Relaxed structures: P4/nmm TmOI(001) on I-42d CuAlTe2(001)

5 cells of TmOI(001) on 2 of CuAlTe2(001), with [2-10] along [110]; the film is strained by −1.2% and −1.2% in the plane and +1.4% along its normal. The learned potential PET-MAD placed the film on the substrate, for up to three pairs of terminations. DFT then relaxed up to 6 Å on each side of the interface, with the rest of the substrate held and the rest of the film rigid, and the same atoms of each slab alone.

The interface (14 Al, 14 Cu, 20 I, 20 O, 28 Te and 20 Tm atoms), relaxed in r2SCAN+rVV10:
116
Lattice="6.0173 6.0173 0 -6.0173 6.0173 0 0 0 56" pbc="T T F"
Te -1.604 4.869 7.585
Te 4.414 4.869 7.585
Cu -2.387 3.642 9.583
Cu 3.63 3.642 9.583
Al -0.543 5.573 9.678
Al 5.474 5.573 9.678
Te -1.598 1.603 10.947
Te -4.499 4.511 10.904
Te 1.518 4.511 10.904
Te -1.598 7.62 10.947
Cu -3.025 6.016 12.403
Cu 2.993 6.016 12.403
Al 0.026 3.001 12.451
Al 0.026 9.018 12.451
Te -1.504 4.566 13.933
Te 4.513 4.566 13.933
Te -4.513 7.468 13.933
Te 1.504 7.468 13.933
Cu 0 0 15.428
Al -3.009 3.009 15.428
Al 3.009 3.009 15.428
Cu 0 6.017 15.428
Te -1.451 1.504 16.923
Te 1.451 4.513 16.923
Te -1.451 7.522 16.923
Te 1.451 10.53 16.923
Cu 0 3.009 18.418
Al -3.009 6.017 18.418
Al 3.009 6.017 18.418
Cu 0 9.026 18.418
Te 1.504 1.558 19.913
Te -1.504 4.459 19.913
Te 1.504 7.575 19.913
Te -1.504 10.477 19.913
Al 0 0 21.408
Cu -3.009 3.009 21.408
Cu 3.009 3.009 21.408
Al 0 6.017 21.408
Te -4.459 4.513 22.903
Te 1.558 4.513 22.903
Te -1.558 7.522 22.903
Te 4.459 7.522 22.903
Al 0.012 2.97 24.394
Cu -3.003 6.036 24.427
Cu 3.024 6.027 24.427
Al 0.006 8.993 24.394
Te -1.423 4.59 25.889
Te 1.508 7.481 25.942
Te -1.414 10.612 25.906
Te -4.503 7.489 25.963
Al -3.451 3.525 27.191
Al 2.552 3.557 27.201
Cu 0.585 5.396 27.258
Cu 0.609 11.406 27.274
Te -4.161 4.607 29.273
Te 1.844 4.67 29.269
I -0.185 3.282 32.936
I 3.435 4.481 32.95
I -1.391 6.888 32.927
I 2.221 8.094 32.929
I -5.005 5.698 32.958
Tm -2.59 4.484 34.84
Tm 1.018 5.688 34.84
Tm 4.629 6.894 34.844
Tm -3.795 8.095 34.843
Tm -0.185 9.297 34.842
O 0.418 1.477 35.922
O -1.99 2.68 35.92
O 1.62 3.884 35.918
O -0.786 5.087 35.917
O -3.192 6.289 35.919
O 2.823 6.29 35.918
O 0.417 7.492 35.917
O -1.989 8.696 35.92
O 1.621 9.899 35.917
O -0.786 11.104 35.921
Tm -0.184 3.282 36.996
Tm 3.426 4.485 36.996
Tm -4.998 5.687 36.996
Tm -1.388 6.891 36.996
Tm 2.222 8.095 36.995
I -2.591 4.484 38.891
I 1.019 5.688 38.891
I 4.63 6.891 38.891
I -3.795 8.095 38.891
I -0.184 9.298 38.891
I -0.185 3.281 42.183
I 3.425 4.484 42.183
I -4.999 5.688 42.183
I -1.389 6.891 42.183
I 2.222 8.094 42.183
Tm -2.591 4.483 44.091
Tm 1.019 5.686 44.091
Tm 4.63 6.89 44.091
Tm -3.794 8.093 44.091
Tm -0.184 9.297 44.091
O 0.419 1.474 45.22
O -1.988 2.678 45.221
O 1.623 3.881 45.221
O -0.784 5.084 45.22
O -3.191 6.288 45.221
O 2.826 6.288 45.22
O 0.419 7.492 45.221
O -1.987 8.695 45.22
O 1.623 9.898 45.22
O -0.784 11.102 45.221
Tm -0.181 3.278 46.354
Tm 3.429 4.481 46.354
Tm -4.995 5.685 46.354
Tm -1.385 6.888 46.354
Tm 2.226 8.091 46.354
I -2.588 4.482 48.284
I 1.023 5.685 48.284
I 4.633 6.889 48.284
I -3.791 8.092 48.284
I -0.181 9.296 48.284

The strained slab of P4/nmm TmOI(001) alone (20 I, 20 O and 20 Tm atoms), relaxed in r2SCAN+rVV10:
60
Lattice="6.0173 6.0173 0 -6.0173 6.0173 0 0 0 28.8" pbc="T T F"
I -0.182 3.277 6.806
I 3.428 4.481 6.806
I -4.996 5.684 6.806
I -1.386 6.888 6.806
I 2.225 8.091 6.806
Tm -2.588 4.481 8.707
Tm 1.022 5.685 8.707
Tm 4.632 6.888 8.707
Tm -3.792 8.092 8.707
Tm -0.181 9.295 8.707
O 0.42 1.473 9.784
O -1.987 2.676 9.784
O 1.624 3.88 9.784
O -0.783 5.083 9.784
O -3.19 6.286 9.784
O 2.827 6.286 9.784
O 0.42 7.49 9.784
O -1.987 8.693 9.784
O 1.624 9.897 9.784
O -0.783 11.1 9.784
Tm -0.181 3.278 10.862
Tm 3.429 4.481 10.862
Tm -4.995 5.685 10.862
Tm -1.385 6.888 10.862
Tm 2.225 8.092 10.862
I -2.588 4.481 12.764
I 1.022 5.685 12.764
I 4.632 6.888 12.764
I -3.792 8.092 12.764
I -0.181 9.295 12.764
I -0.183 3.278 16.057
I 3.428 4.481 16.057
I -4.996 5.685 16.057
I -1.386 6.888 16.057
I 2.224 8.091 16.057
Tm -2.588 4.48 17.964
Tm 1.022 5.684 17.964
Tm 4.633 6.887 17.964
Tm -3.792 8.09 17.964
Tm -0.181 9.294 17.964
O 0.422 1.471 19.094
O -1.985 2.675 19.094
O 1.626 3.879 19.094
O -0.781 5.082 19.094
O -3.188 6.285 19.094
O 2.829 6.285 19.094
O 0.422 7.489 19.094
O -1.985 8.692 19.094
O 1.626 9.895 19.094
O -0.781 11.099 19.094
Tm -0.178 3.275 20.228
Tm 3.432 4.478 20.228
Tm -4.992 5.682 20.228
Tm -1.382 6.885 20.228
Tm 2.229 8.089 20.228
I -2.585 4.479 22.158
I 1.026 5.682 22.158
I 4.636 6.886 22.158
I -3.788 8.089 22.158
I -0.178 9.293 22.158
